Relaxed structures from a DFT study of a free-standing 0.62 nm thick (111) film of Cu (Fm-3m); 3 atomic layers, with 9 N atoms/nm² adsorbed in an ordered layer on the top face

They can include metastable forms, forms that only their symmetry keeps from distorting, and reference structures, such as a clean host or a free molecule. Many lattices were held, and may come from another functional.

A film (6 Cu and 1 N atoms), relaxed in PBEsol:
7
Lattice="3.7926 2.1896 0 -1.2642 2.1896 0 0 0 19.1" pbc="T T F"
Cu 0.12 1.465 7.585
Cu 1.394 3.66 7.578
Cu 0.13 2.93 9.599
Cu 2.654 2.928 9.606
Cu 1.424 2.214 11.646
Cu -1.219 2.149 11.724
N 0.166 1.489 12.727

A film (6 Cu and 1 N atoms), relaxed in r2SCAN:
7
Lattice="3.7926 2.1896 0 -1.2642 2.1896 0 0 0 19.1" pbc="T T F"
Cu 0.063 1.418 7.534
Cu 1.316 3.602 7.547
Cu 0.067 2.881 9.577
Cu 2.599 2.883 9.569
Cu -1.163 2.17 11.623
Cu 1.245 2.101 11.712
N 1.369 3.633 12.712

A film (6 Cu and 1 N atoms), relaxed in PBEsol:
7
Lattice="3.7926 2.1896 0 -1.2642 2.1896 0 0 0 19.1" pbc="T T F"
Cu -0.167 1.368 7.612
Cu 2.362 1.368 7.588
Cu 1.107 0.644 9.63
Cu 2.352 2.822 9.611
Cu 3.574 2.068 11.662
Cu 1.159 2.133 11.775
N 1.022 0.595 12.77

A film (6 Cu and 1 N atoms), relaxed in r2SCAN:
7
Lattice="3.7926 2.1896 0 -1.2642 2.1896 0 0 0 19.1" pbc="T T F"
Cu -0.17 1.366 7.601
Cu 2.358 1.366 7.57
Cu 1.111 0.646 9.629
Cu 2.352 2.823 9.605
Cu 3.571 2.066 11.67
Cu 1.165 2.137 11.792
N 1.024 0.596 12.78
